Relaxed point defects in Ge2Mg2AlP5 (P21)

Each is one defect in a periodic cell, named by the atoms that it adds and removes. Nearby atoms may have rearranged, and its site needn't be the most stable one. Unless it was free, the lattice is the bulk crystal's, which may come from another functional.

Mg in place of one P atom (Al8Ge16Mg17P39, charge -1), loosely relaxed in r2SCAN:
80
Lattice="0.8936 6.4517 -7.9639 0.8936 -6.4517 -7.9639 -16.9477 0 -0.0624" pbc="T T T"
Mg -1.033 -0.144 -15.252
Mg -11.289 0.003 -14.552
P -8.929 -0.88 -14.193
Mg -4.706 -0.097 -13.672
P -2.381 -0.986 -13.313
Mg -14.907 0.031 -12.957
P -12.598 -0.869 -12.604
P -8.242 2.39 -12.184
Al -8.301 0.005 -12.071
Al -6.049 3.177 -11.87
Al -6.041 -3.265 -11.782
P -6.145 -0.887 -11.737
Mg 0.721 -3.37 -11.348
Ge -1.627 -0.141 -11.283
P -1.553 2.229 -11.181
P 0.543 -0.902 -11.076
Mg 0.79 3.277 -10.954
P -11.912 -4.036 -10.647
Ge -11.886 0.017 -10.592
P -12.029 2.373 -10.637
Mg -9.588 -3.195 -10.222
P -9.654 -0.652 -10.205
Mg -9.658 3.208 -10.226
Ge -5.222 -0.071 -9.781
P -5.461 2.267 -9.77
P -5.316 -4.164 -9.69
P -3.034 -0.853 -9.552
Mg -2.938 -3.374 -9.364
Mg -3.162 3.131 -9.41
Ge -15.538 0.079 -9.185
P -15.571 -3.958 -8.986
P -13.273 -0.628 -8.851
Mg -13.23 -3.137 -8.698
Mg -13.093 3.39 -8.587
Mg -0.276 2.019 -8.255
Al -8.653 -0.019 -8.114
P -8.693 -4.081 -7.986
P -6.436 -0.892 -7.959
P -8.72 2.371 -7.989
P -6.456 5.559 -7.98
Al -6.459 -3.285 -7.797
Al -6.507 3.166 -7.827
Ge -15.466 3.639 -7.576
P 0.338 -0.92 -7.254
Mg -2.131 -0.296 -7.256
P -2.48 2.168 -7.24
P 0.486 5.708 -7.201
P -1.967 -4.049 -7.075
Ge 0.252 -3.237 -7.011
Mg -12.206 0.013 -6.625
P -12.168 -3.903 -6.505
P -12.057 2.531 -6.477
Ge -9.962 -3.226 -6.216
P -9.848 -0.876 -6.248
Ge -9.896 3.217 -6.164
P -5.51 -4.005 -5.694
Mg -5.564 -0.033 -5.71
P -5.647 2.505 -5.683
P -15.575 2.577 -5.445
Ge -3.414 3.105 -5.394
Ge -3.27 -3.35 -5.253
P -3.287 -1.032 -5.205
Mg -15.822 0.059 -5.13
P -15.673 -3.901 -5.05
Ge -13.487 -3.151 -4.728
Ge -13.458 3.235 -4.745
P -13.509 -0.814 -4.638
P -9.092 2.358 -4.168
Al -9.175 -0.027 -4.112
P -7.001 -0.887 -3.798
P -2.549 2.269 -3.411
Ge -2.522 -0.057 -3.258
P -0.257 -0.651 -2.993
Ge -12.711 0.09 -2.654
P -10.528 -0.694 -2.254
Ge -6.111 -0.064 -1.813
P -3.909 -0.788 -1.517
Ge -16.27 0.206 -1.054
P -14.044 -0.586 -0.907
Al -9.558 -0.024 -0.16

Mg in place of one P atom (Al8Ge16Mg17P39, charge +2, atomic moments summing to 0.5 μB), relaxed in r2SCAN:
80
Lattice="0.8936 6.4517 -7.9639 0.8936 -6.4517 -7.9639 -16.9477 0 -0.0624" pbc="T T T"
Mg -1.083 -0.011 -15.231
Mg -11.275 -0.061 -14.471
P -8.926 -0.92 -14.167
Mg -4.683 -0.111 -13.653
P -2.319 -0.929 -13.253
Mg -14.921 -0.012 -12.847
P -12.611 -0.91 -12.524
P -8.22 2.335 -12.114
Al -8.278 -0.055 -12.042
Al -5.96 -3.281 -11.833
Al -6.041 3.182 -11.788
P -6.099 -0.901 -11.722
P -1.558 2.325 -11.315
Mg 0.74 -3.268 -11.157
Ge -1.65 -0.047 -11.23
P 0.537 -0.759 -10.886
P -11.952 -4.149 -10.598
P -12.071 2.315 -10.583
Ge -11.836 -0.03 -10.543
Mg -9.586 -3.276 -10.223
P -9.63 -0.723 -10.17
Mg 0.754 2.878 -10.189
Mg -9.664 3.171 -10.184
Ge -5.226 -0.051 -9.755
P -5.311 -4.15 -9.705
P -5.316 2.295 -9.71
P -3.011 -0.729 -9.47
Mg -2.966 -3.261 -9.415
Mg -2.98 3.147 -9.361
Ge -15.415 0.09 -9.006
P -15.459 -4.133 -8.949
P -13.2 -0.66 -8.761
P -13.183 5.663 -8.751
Mg -13.155 -3.188 -8.603
Mg -13.232 3.144 -8.519
Al -8.646 -0.053 -8.079
P -8.726 -4.115 -7.957
P -8.697 2.336 -7.971
P -6.419 -0.893 -7.936
P -6.445 5.558 -7.948
Al -6.507 -3.275 -7.845
Al -6.477 3.169 -7.829
Mg -1.903 -0.009 -7.32
P -1.827 2.507 -7.182
Ge 0.424 3.305 -7.228
P -1.971 -3.93 -7.136
Ge 0.35 -3.298 -7.097
P 0.443 -0.922 -7.082
P 0.384 5.653 -7.082
Mg -12.148 -0.069 -6.504
P -12.16 -3.968 -6.423
P -12.103 2.457 -6.402
P -9.808 -0.93 -6.2
Ge -9.895 3.187 -6.165
Ge -9.936 -3.272 -6.144
P -5.598 -4.001 -5.713
Mg -5.531 -0.043 -5.706
P -5.46 2.493 -5.745
Ge -3.423 -3.32 -5.353
Ge -3.231 3.175 -5.391
P -3.118 -0.957 -5.247
P -15.64 2.53 -5.23
P -15.756 -3.906 -5.002
Mg -15.758 0.05 -4.886
Mg -0.884 -2.307 -4.83
Ge -13.514 -3.211 -4.677
Ge -13.469 3.204 -4.68
P -13.49 -0.889 -4.549
P -9.041 2.337 -4.18
Al -9.15 -0.048 -4.087
P -6.954 -0.886 -3.778
P -2.478 2.296 -3.373
Ge -2.558 -0.036 -3.154
P -0.332 -0.858 -2.825
Ge -12.711 -0.044 -2.558
P -10.505 -0.734 -2.211
Ge -6.133 -0.043 -1.781
P -3.941 -0.763 -1.458
Ge -16.245 0.009 -0.936
Al -9.552 -0.051 -0.118

Mg in place of one P atom (Al8Ge16Mg17P39, charge +4, atomic moments summing to 0.5 μB), loosely relaxed in r2SCAN:
80
Lattice="0.8936 6.4517 -7.9639 0.8936 -6.4517 -7.9639 -16.9477 0 -0.0624" pbc="T T T"
P 1.335 -0.746 -14.987
Mg -11.212 -0.036 -14.601
P -8.89 -0.914 -14.211
Mg -4.753 -0.024 -13.708
Mg -0.133 1.084 -13.433
P -2.352 -0.766 -13.275
Mg -14.561 -0.043 -12.823
P -12.367 -0.963 -12.578
P -8.233 2.337 -12.186
Al -8.312 -0.043 -12.075
Al -6.043 -3.23 -11.851
P -6.111 -0.854 -11.757
Al -6.113 3.239 -11.789
P -1.559 2.316 -11.544
Ge -1.746 -0.049 -11.156
Mg 0.752 -3.117 -11.083
P 0.529 -0.576 -10.99
Mg 0.775 3.32 -11.021
P -11.956 -4.16 -10.654
Ge -11.806 -0.026 -10.554
P -11.957 2.303 -10.648
Mg -9.613 -3.259 -10.252
P -9.616 -0.718 -10.173
Mg -9.605 3.202 -10.23
Ge -5.296 -0.008 -9.779
P -5.37 -4.122 -9.733
Mg -3.091 -3.223 -9.702
P -5.296 2.336 -9.747
Mg -2.966 3.209 -9.552
P -3.082 -0.721 -9.412
Ge -15.444 0.042 -8.975
P -15.545 -4.06 -8.912
P -15.577 2.388 -8.853
P -13.234 -0.703 -8.83
P -13.229 5.726 -8.817
Mg -13.17 -3.205 -8.666
Mg -13.198 3.209 -8.653
Al -8.682 -0.012 -8.1
P -8.74 -4.101 -8.009
P -6.461 -0.829 -7.959
P -8.696 2.362 -8.004
P -6.446 5.601 -7.998
Al -6.578 -3.191 -7.909
Al -6.497 3.222 -7.875
Mg -1.973 5.363 -7.493
Mg -1.952 0.13 -7.328
P -1.932 2.699 -7.203
P 0.321 -0.904 -7.147
Ge 0.282 -3.25 -7.025
Ge 0.371 3.298 -6.931
Mg -12.184 -0.058 -6.588
P -12.13 -3.969 -6.506
P -12.101 2.467 -6.51
Ge -9.938 -3.24 -6.212
P -9.842 -0.908 -6.241
Ge -9.915 3.204 -6.21
P -5.684 -3.924 -5.78
P -5.537 2.593 -5.757
Mg -5.665 0.058 -5.726
P -3.277 -0.826 -5.354
Ge -3.351 3.284 -5.399
P -15.661 -3.938 -5.071
Ge -3.743 -3.027 -5.109
Mg -15.808 -0.016 -4.972
P -15.634 2.521 -5.05
Ge -13.397 -3.231 -4.722
Ge -13.403 3.175 -4.739
P -13.503 -0.916 -4.626
P -9.09 2.355 -4.222
Al -9.238 -0.022 -4.121
P -7.045 -0.845 -3.817
P -2.447 2.396 -3.473
Ge -2.522 0.054 -3.32
P -0.353 -0.66 -2.941
Ge -12.764 -0.035 -2.625
P -10.559 -0.721 -2.247
Ge -6.188 -0.01 -1.849
P -3.959 -0.68 -1.667
Ge -16.302 0.078 -1.03
Al -9.569 -0.032 -0.174

Mg in place of one Ge atom (Al8Ge15Mg17P40, charge -2), relaxed in r2SCAN:
80
Lattice="0.8936 6.4517 -7.9639 0.8936 -6.4517 -7.9639 -16.9477 0 -0.0624" pbc="T T T"
Mg -1.082 -0.037 -15.271
Mg -11.331 -0.022 -14.568
P -9.016 -0.894 -14.257
Mg -4.683 -0.046 -13.641
P -2.314 -0.91 -13.267
Mg -14.889 -0.013 -12.94
P -12.589 -0.898 -12.587
Al -8.237 -0.053 -12.151
P -8.144 2.358 -12.22
Al -6.009 -3.245 -11.911
P -6.144 -0.94 -11.872
Al -5.973 3.26 -11.829
P -1.647 2.306 -11.353
Ge -1.619 -0.054 -11.21
Mg 0.643 -3.237 -11.042
P 0.615 -0.72 -10.962
Mg 0.648 3.198 -11.04
P -11.899 -4.119 -10.675
P -11.905 2.336 -10.678
Ge -11.806 -0.011 -10.602
Mg -9.549 -3.21 -10.268
Mg -9.533 3.168 -10.266
P -9.601 -0.671 -10.227
Mg -5.219 -0.014 -9.785
P -5.361 -4.105 -9.743
P -5.367 2.462 -9.738
P -2.874 -0.75 -9.473
Mg -2.989 -3.225 -9.405
Mg -3.025 3.169 -9.418
Ge -15.411 -0.024 -9.014
P -15.536 -4.13 -8.876
P -15.53 2.317 -8.872
P -13.18 -0.717 -8.847
P -13.212 5.732 -8.839
Mg -13.195 -3.241 -8.699
Mg -13.194 3.207 -8.699
Al -8.631 -0.052 -8.075
P -8.745 -4.092 -8.015
P -8.692 2.364 -7.993
P -6.459 5.653 -7.952
P -6.512 -0.935 -7.884
Al -6.472 3.271 -7.881
Al -6.523 -3.247 -7.812
Mg -1.896 -0.054 -7.322
P -1.957 -3.967 -7.159
P -1.951 2.488 -7.164
P 0.459 -0.916 -7.108
P 0.386 5.549 -7.135
Ge 0.268 -3.246 -7.003
Ge 0.268 3.207 -7.004
Mg -12.237 -0.032 -6.585
P -12.157 -3.944 -6.497
P -12.154 2.496 -6.508
Ge -9.946 -3.241 -6.206
P -9.918 -0.892 -6.246
Ge -9.945 3.207 -6.225
Mg -5.584 -0.047 -5.766
P -5.513 2.502 -5.797
P -5.522 -3.955 -5.732
Ge -3.314 -3.259 -5.377
Ge -3.317 3.206 -5.394
P -3.221 -0.912 -5.335
P -15.693 -3.949 -5.066
P -15.696 2.503 -5.064
Mg -15.839 -0.011 -4.927
Ge -13.494 -3.218 -4.735
Ge -13.487 3.219 -4.741
P -13.527 -0.883 -4.607
Al -9.189 -0.023 -4.152
P -9.09 2.351 -4.244
P -7.002 -0.814 -3.82
P -2.563 2.321 -3.396
Ge -2.601 -0.012 -3.293
P -0.388 -0.733 -2.966
Ge -12.719 -0.015 -2.629
P -10.516 -0.722 -2.26
Ge -6.152 0.007 -1.82
P -3.937 -0.73 -1.533
Ge -16.338 -0.015 -1.053
Al -9.572 -0.017 -0.154

Mg in place of one Ge atom (Al8Ge15Mg17P40, charge -1, atomic moments summing to 0.5 μB), relaxed in r2SCAN:
80
Lattice="0.8936 6.4517 -7.9639 0.8936 -6.4517 -7.9639 -16.9477 0 -0.0624" pbc="T T T"
Mg -1.078 -0.046 -15.275
Mg -11.326 -0.019 -14.566
P -8.999 -0.883 -14.246
Mg -4.677 -0.039 -13.664
P -2.324 -0.921 -13.281
Mg -14.897 -0.014 -12.94
P -12.594 -0.895 -12.589
P -8.148 2.367 -12.213
Al -8.239 -0.036 -12.132
Al -5.993 -3.249 -11.909
P -6.13 -0.935 -11.887
Al -5.974 3.264 -11.844
P -1.653 2.304 -11.35
Ge -1.628 -0.047 -11.243
Mg 0.649 -3.247 -11.044
P 0.596 -0.729 -10.958
Mg 0.652 3.197 -11.042
P -11.904 -4.116 -10.678
P -11.91 2.338 -10.681
Ge -11.814 -0.005 -10.605
Mg -9.561 -3.205 -10.269
Mg -9.548 3.18 -10.266
P -9.606 -0.666 -10.223
Mg -5.227 -0.027 -9.771
P -5.355 -4.11 -9.745
P -5.388 2.443 -9.745
P -2.857 -0.782 -9.478
Mg -2.974 -3.261 -9.398
Mg -3.02 3.156 -9.406
Ge -15.415 -0.022 -9.015
P -15.536 -4.133 -8.876
P -15.532 2.315 -8.875
P -13.185 -0.72 -8.848
P -13.21 5.732 -8.843
Mg -13.195 -3.242 -8.699
Mg -13.195 3.207 -8.699
Al -8.64 -0.036 -8.084
P -8.739 -4.08 -8.018
P -8.694 2.372 -7.998
P -6.461 5.654 -7.959
P -6.519 -0.931 -7.854
Al -6.475 3.276 -7.873
Al -6.513 -3.25 -7.815
Mg -1.913 -0.043 -7.301
P -1.953 2.487 -7.158
P -1.956 -3.978 -7.15
P 0.439 -0.918 -7.118
P 0.386 5.546 -7.134
Ge 0.27 -3.248 -7.006
Ge 0.271 3.207 -7.008
Mg -12.236 -0.027 -6.589
P -12.147 -3.941 -6.499
P -12.143 2.502 -6.509
Ge -9.939 -3.231 -6.207
P -9.908 -0.883 -6.241
Ge -9.937 3.219 -6.22
P -5.513 2.503 -5.798
P -5.523 -3.952 -5.736
Mg -5.574 -0.039 -5.745
Ge -3.314 -3.265 -5.378
Ge -3.316 3.196 -5.388
P -3.223 -0.924 -5.327
P -15.691 -3.951 -5.07
P -15.693 2.5 -5.071
Mg -15.839 -0.013 -4.934
Ge -13.493 -3.215 -4.738
Ge -13.486 3.224 -4.744
P -13.526 -0.882 -4.609
P -9.083 2.368 -4.237
Al -9.186 -0.01 -4.145
P -7.003 -0.814 -3.817
P -2.561 2.305 -3.396
Ge -2.596 -0.026 -3.288
P -0.383 -0.737 -2.966
Ge -12.721 -0.007 -2.632
P -10.518 -0.712 -2.26
Ge -6.15 0.002 -1.821
P -3.943 -0.747 -1.532
Ge -16.336 -0.015 -1.049
Al -9.572 -0.007 -0.158

Al in place of one P atom (Al9Ge16Mg16P39, charge -2), relaxed in r2SCAN:
80
Lattice="0.8936 6.4517 -7.9639 0.8936 -6.4517 -7.9639 -16.9477 0 -0.0624" pbc="T T T"
Mg -1.111 0.013 -15.185
Mg -11.294 -0.06 -14.594
P -8.937 -0.897 -14.245
Mg -4.675 0.101 -13.678
P -2.351 -0.757 -13.108
Mg -14.979 -0.102 -12.846
P -12.602 -0.904 -12.626
P -8.171 2.377 -12.217
Al -8.265 -0.009 -12.119
Al -6.035 -3.232 -11.888
Al -5.978 3.216 -11.947
P -6.09 -0.841 -11.779
Mg 1.012 3.586 -11.272
Mg 0.642 -3.571 -11.067
Ge -1.475 -0.025 -11.029
P 0.592 -1.063 -10.908
P -11.942 -4.153 -10.755
P -11.894 2.313 -10.71
Ge -11.839 -0.032 -10.626
P -0.977 2.224 -10.609
Mg -9.638 -3.242 -10.327
P -9.62 -0.7 -10.26
Mg -9.583 3.206 -10.295
P -5.366 -4.101 -9.763
Ge -5.192 0.006 -9.794
P -5.264 2.369 -9.799
P -3.012 -0.716 -9.384
Mg -2.881 3.182 -9.305
Mg -3.013 -3.242 -9.211
Al 0.887 2.143 -9.052
Ge -15.402 -0.187 -9.033
Mg -13.475 3.184 -8.94
P -13.201 5.71 -8.867
P -15.516 -4.145 -8.829
P -13.128 -0.79 -8.843
Mg -13.177 -3.286 -8.738
Al -8.655 -0.007 -8.166
P -8.776 -4.075 -8.091
P -8.683 2.382 -8.057
P -6.449 -0.826 -8.005
P -6.447 5.624 -7.971
Al -6.566 -3.23 -7.9
Al -6.453 3.228 -7.889
Mg -1.931 0.079 -7.215
P 0.375 -1.003 -7.148
P 0.34 5.59 -7.093
P -2.006 -3.948 -7.013
Ge 0.216 -3.311 -6.991
P -2.052 2.611 -6.958
Ge 0.196 3.255 -7.01
P -12.215 2.529 -6.655
P -12.102 -3.98 -6.552
Mg -12.19 -0.019 -6.619
P -9.829 -0.889 -6.282
Ge -9.988 3.202 -6.295
Ge -9.927 -3.25 -6.247
P -5.592 -3.841 -5.867
P -5.563 2.564 -5.758
Mg -5.517 -0.016 -5.74
P -3.218 -0.895 -5.307
Ge -3.391 3.342 -5.241
P -15.627 -4.051 -5.134
Mg -15.799 0.011 -5.06
P -15.673 2.497 -5.136
Ge -3.316 -3.324 -5.044
Ge -13.458 -3.288 -4.8
Ge -13.497 3.211 -4.817
P -13.505 -0.939 -4.664
P -9.118 2.381 -4.291
Al -9.163 -0.007 -4.162
P -6.99 -0.84 -3.817
Ge -2.654 0.045 -3.303
P -2.681 2.377 -3.269
P -0.363 -0.471 -2.998
Ge -12.748 -0.036 -2.676
P -10.521 -0.704 -2.299
Ge -6.124 -0.005 -1.822
P -3.929 -0.718 -1.492
Ge -16.334 0.001 -0.988
Al -9.563 -0.011 -0.199

Ge in place of one Mg atom (Al8Ge17Mg15P40, charge +2), relaxed in r2SCAN:
80
Lattice="0.8936 6.4517 -7.9639 0.8936 -6.4517 -7.9639 -16.9477 0 -0.0624" pbc="T T T"
Mg -1.068 0.001 -15.281
Mg -11.283 -0.027 -14.519
P -8.932 -0.895 -14.224
Mg -4.685 -0.03 -13.7
P -2.318 -0.88 -13.282
Mg -14.99 -0.056 -12.887
P -12.668 -0.938 -12.612
P -8.164 2.361 -12.193
Al -8.267 -0.02 -12.102
Al -5.981 -3.242 -11.864
Al -5.985 3.202 -11.869
P -6.093 -0.863 -11.766
P -1.659 2.337 -11.356
Ge -1.7 0.002 -11.232
Mg 0.638 -3.261 -10.986
Mg 0.656 3.182 -11.034
P 0.5 -0.749 -10.829
P -11.908 -4.1 -10.661
P -11.936 2.331 -10.682
Ge -11.863 -0.023 -10.632
Mg -9.548 -3.226 -10.261
Mg -9.577 3.184 -10.27
P -9.651 -0.687 -10.242
Ge -5.243 -0.019 -9.782
P -5.328 -4.123 -9.745
P -5.339 2.326 -9.747
P -3.037 -0.735 -9.488
Mg -2.985 -3.267 -9.412
Mg -3.002 3.204 -9.422
Ge -15.39 0.021 -8.951
P -15.51 2.34 -8.855
P -15.533 -4.111 -8.828
P -13.193 -0.723 -8.832
P -13.163 5.743 -8.827
Mg -13.187 -3.239 -8.676
Mg -13.167 3.22 -8.681
Al -8.682 -0.017 -8.137
P -8.724 -4.09 -8.011
P -6.47 -0.867 -7.99
P -8.716 2.37 -8.011
P -6.438 5.594 -8.004
Al -6.501 -3.257 -7.863
Al -6.496 3.208 -7.871
Mg -2.016 -0.003 -7.3
P -1.952 -3.917 -7.157
P -1.989 2.507 -7.175
P 0.375 5.507 -7.156
P 0.389 -0.853 -6.99
Ge 0.232 3.164 -7.027
Ge 0.266 -3.266 -6.93
Mg -12.163 -0.018 -6.629
P -12.146 -3.93 -6.485
P -12.112 2.494 -6.509
Ge -9.925 -3.248 -6.198
P -9.844 -0.9 -6.244
Ge -9.909 3.212 -6.201
P -5.527 -3.936 -5.773
P -5.526 2.537 -5.775
Mg -5.607 -0.008 -5.746
Ge -3.329 -3.246 -5.383
Ge -3.326 3.237 -5.4
P -3.263 -0.906 -5.339
P -15.706 -3.983 -5.031
P -15.698 2.396 -5.041
Ge -15.793 -0.003 -4.944
Ge -13.525 -3.255 -4.743
P -13.594 -0.837 -4.654
Ge -13.435 3.18 -4.743
P -9.054 2.364 -4.226
Al -9.159 -0.016 -4.138
P -6.986 -0.867 -3.81
Ge -2.574 0.025 -3.359
P -2.553 2.344 -3.419
P -0.267 -0.696 -3.049
Ge -12.736 0.034 -2.62
P -10.546 -0.717 -2.301
Ge -6.106 -0.014 -1.844
P -3.871 -0.713 -1.556
Ge -16.257 0.009 -1.006
Al -9.56 -0.023 -0.188

Ge in place of one Al atom (Al7Ge17Mg16P40, charge -1), relaxed in r2SCAN:
80
Lattice="0.8936 6.4517 -7.9639 0.8936 -6.4517 -7.9639 -16.9477 0 -0.0624" pbc="T T T"
Mg -1.117 -0.008 -15.268
Mg -11.278 0.005 -14.602
P -8.938 -0.855 -14.196
Mg -4.739 -0.085 -13.617
P -2.368 -0.9 -13.283
Mg -15.005 0.012 -12.977
P -12.716 -0.897 -12.763
P -8.179 2.372 -12.183
Al -8.355 -0.013 -12.041
Al -6.024 -3.253 -11.816
Al -5.998 3.18 -11.822
P -6.175 -0.877 -11.675
Ge -1.651 0.006 -11.274
P -1.636 2.343 -11.344
Mg 0.66 -3.248 -11.048
P 0.541 -0.724 -10.951
Mg 0.682 3.223 -11.047
Ge -11.97 -0.018 -10.76
P -11.924 -4.096 -10.719
P -11.975 2.335 -10.739
Mg -9.611 -3.163 -10.266
P -9.809 -0.639 -10.254
Mg -9.617 3.138 -10.231
P -5.326 -4.174 -9.726
Ge -5.189 -0.05 -9.731
P -5.345 2.312 -9.69
P -2.981 -0.714 -9.527
Mg -3.014 -3.232 -9.364
Mg -2.983 3.157 -9.379
Ge -15.464 -0.002 -9.011
P -15.541 -4.122 -8.87
P -13.244 -0.7 -8.912
P -15.555 2.334 -8.869
P -13.185 5.745 -8.875
Mg -13.199 -3.218 -8.731
Mg -13.203 3.215 -8.725
Ge -8.417 -0.103 -8.191
P -8.682 -4.052 -8.034
P -8.719 2.354 -7.958
P -6.469 5.584 -7.954
Al -6.42 -3.312 -7.804
P -5.978 -1.022 -7.794
Al -6.522 3.196 -7.82
Mg -2.018 -0.047 -7.294
P 0.321 5.547 -7.17
P -1.981 -3.939 -7.14
P 0.345 -0.891 -7.144
P -1.985 2.48 -7.131
Ge 0.255 -3.224 -7.014
Ge 0.243 3.21 -7.003
Mg -12.109 -0.022 -6.712
P -12.108 -3.906 -6.544
P -12.131 2.51 -6.539
P -9.766 -0.871 -6.278
Ge -9.895 -3.218 -6.218
Ge -9.942 3.239 -6.194
P -5.521 -3.993 -5.691
P -5.541 2.546 -5.721
Mg -5.521 0.022 -5.591
Ge -3.326 -3.23 -5.355
Ge -3.317 3.211 -5.35
P -3.214 -0.892 -5.257
P -15.69 -3.92 -5.094
P -15.713 2.487 -5.085
Mg -15.808 -0.031 -4.982
Ge -13.48 -3.189 -4.794
Ge -13.513 3.226 -4.803
P -13.456 -0.854 -4.717
P -9.094 2.368 -4.203
Al -9.175 -0.027 -4.122
P -7.003 -0.89 -3.773
P -2.563 2.328 -3.349
Ge -2.533 -0.016 -3.237
P -0.324 -0.713 -2.957
Ge -12.737 0.011 -2.692
P -10.544 -0.729 -2.26
Ge -6.123 -0.06 -1.799
P -3.92 -0.76 -1.51
Ge -16.314 -0.005 -1.026
Al -9.57 -0.002 -0.174

Al in place of one Mg atom (Al17Ge32Mg31P80, charge +1), relaxed in r2SCAN:
160
Lattice="0.8936 12.9034 -7.9639 0.8936 -12.9034 -7.9639 -16.9477 0 -0.0624" pbc="T T T"
Mg -1.064 -0.008 -15.262
P 1.271 -0.909 -15.078
Mg -11.288 -0.017 -14.545
P -8.938 -0.893 -14.21
Mg -4.686 -0.03 -13.687
P -4.629 2.521 -13.733
Ge -2.412 -3.233 -13.349
P -2.34 -0.893 -13.278
Ge -2.423 3.212 -13.347
P -14.787 -3.97 -13.036
P -14.797 2.472 -13.007
Mg -14.936 -0.056 -12.894
Ge -12.589 -3.234 -12.701
Ge -12.619 3.225 -12.703
P -12.606 -0.897 -12.595
P -8.159 -4.083 -12.191
P -8.158 2.365 -12.189
Al -8.277 -0.019 -12.086
Al -5.979 -3.247 -11.864
Al -5.979 3.205 -11.862
P -6.102 -0.864 -11.756
P -6.098 5.589 -11.766
P -1.652 -4.122 -11.359
P -1.658 2.336 -11.358
Ge -1.645 6.465 -11.298
Ge -1.677 -6.452 -11.231
Ge -1.676 -0.001 -11.246
Mg 0.67 -3.256 -11.05
Mg 0.666 3.19 -11.033
P 0.617 5.746 -11.02
P 0.519 -0.738 -10.902
P 0.519 -7.188 -10.849
P -11.922 -4.125 -10.669
P -11.926 2.346 -10.676
Ge -11.846 -6.46 -10.602
Ge -11.851 -0.001 -10.609
Ge -11.853 6.463 -10.583
Mg -9.581 -3.242 -10.266
Mg -9.577 3.194 -10.263
P -9.639 -7.16 -10.224
P -9.642 -0.69 -10.22
P -9.648 5.744 -10.246
Ge -5.235 -6.466 -9.776
Ge -5.23 -0.017 -9.78
Ge -5.203 6.436 -9.798
P -5.325 -4.12 -9.738
P -5.327 2.329 -9.74
P -5.314 8.781 -9.746
P -3.031 -7.179 -9.483
P -3.027 -0.715 -9.485
P -2.979 5.731 -9.516
Mg -2.975 -9.716 -9.409
Mg -2.976 -3.25 -9.411
Mg -2.976 3.189 -9.396
Mg -2.967 9.65 -9.397
Ge -15.438 -0.039 -8.974
Ge -15.388 6.456 -9.015
Ge -15.413 -6.445 -8.942
P -15.521 -4.122 -8.861
P -15.545 2.3 -8.861
P -15.531 8.778 -8.876
P -15.549 -10.569 -8.842
P -13.199 -7.182 -8.826
P -13.198 -0.705 -8.828
P -13.185 5.722 -8.826
Mg -13.197 -9.712 -8.699
Mg -13.181 -3.226 -8.688
Mg -13.203 3.187 -8.679
Mg -13.2 9.684 -8.67
Al -8.676 -6.469 -8.131
Al -8.668 -0.015 -8.126
Al -8.663 6.434 -8.14
P -8.717 -10.532 -8.002
P -6.462 -7.309 -7.978
P -8.708 -4.078 -8.01
P -6.454 -0.851 -7.978
P -8.703 2.374 -8.008
P -6.437 5.602 -7.994
P -8.703 8.823 -8.007
P -6.454 12.044 -7.98
Al -6.497 -9.699 -7.86
Al -6.493 -3.24 -7.862
Al -6.487 3.211 -7.861
Al -6.484 9.653 -7.861
Mg -1.971 -6.472 -7.294
Mg -1.951 -0.025 -7.294
Mg -1.957 6.436 -7.303
P -1.946 -10.371 -7.155
P -1.967 -3.952 -7.162
P -1.953 2.505 -7.153
P 0.386 5.543 -7.178
P -1.951 8.958 -7.155
P 0.387 -0.943 -7.086
Ge 0.281 -9.697 -6.95
P 0.406 -7.322 -7.004
Ge 0.261 -3.277 -7.006
Ge 0.276 3.207 -7.005
Ge 0.279 9.658 -6.995
Mg -12.186 -6.485 -6.599
Mg -12.194 -0.044 -6.573
Mg -12.172 6.419 -6.57
P -12.141 -10.37 -6.488
P -12.121 -3.957 -6.499
P -12.125 2.497 -6.493
P -12.129 8.954 -6.495
P -9.819 5.552 -6.251
Ge -9.928 -9.691 -6.194
P -9.842 -7.344 -6.238
Ge -9.918 -3.24 -6.203
P -9.836 -0.895 -6.244
Ge -9.923 3.205 -6.204
Ge -9.929 9.662 -6.205
P -5.523 -3.924 -5.771
P -5.52 2.53 -5.768
P -5.514 8.976 -5.768
Mg -5.59 -6.469 -5.732
Mg -5.581 -0.018 -5.723
Mg -5.562 6.425 -5.725
Ge -3.318 -3.228 -5.393
Ge -3.309 3.213 -5.384
P -3.249 -7.352 -5.328
P -3.238 -0.896 -5.315
P -3.211 5.551 -5.304
P -15.689 -4.057 -5.059
P -15.691 2.523 -5.066
Al -15.789 -6.463 -4.951
Mg -15.832 0.008 -4.936
Mg -15.847 6.406 -4.941
Ge -13.467 -3.274 -4.733
Ge -13.482 3.225 -4.745
P -13.585 -7.3 -4.63
P -13.536 -0.941 -4.629
P -13.511 5.557 -4.623
P -9.046 -4.083 -4.226
P -9.049 2.369 -4.226
Al -9.164 -6.462 -4.127
Al -9.175 -0.014 -4.124
Al -9.167 6.436 -4.125
Al -6.869 -3.237 -3.9
Al -6.871 3.21 -3.896
P -6.999 -0.857 -3.795
P -6.987 5.594 -3.795
P -2.544 -4.111 -3.407
P -2.547 2.325 -3.398
Ge -2.567 -0.006 -3.286
Mg -0.23 -3.24 -3.071
Mg -0.231 3.197 -3.064
P -0.36 -0.72 -2.955
P -12.811 -4.114 -2.687
P -12.82 2.314 -2.722
Ge -12.751 -0.025 -2.647
Mg -10.456 -3.244 -2.296
P -10.536 -0.702 -2.26
Mg -10.479 3.192 -2.301
Ge -6.125 -0.02 -1.816
P -6.221 2.327 -1.773
P -3.92 -0.716 -1.525
Ge -16.336 -0.008 -1.015
P -14.099 -0.697 -0.862
Al -9.562 -0.02 -0.166
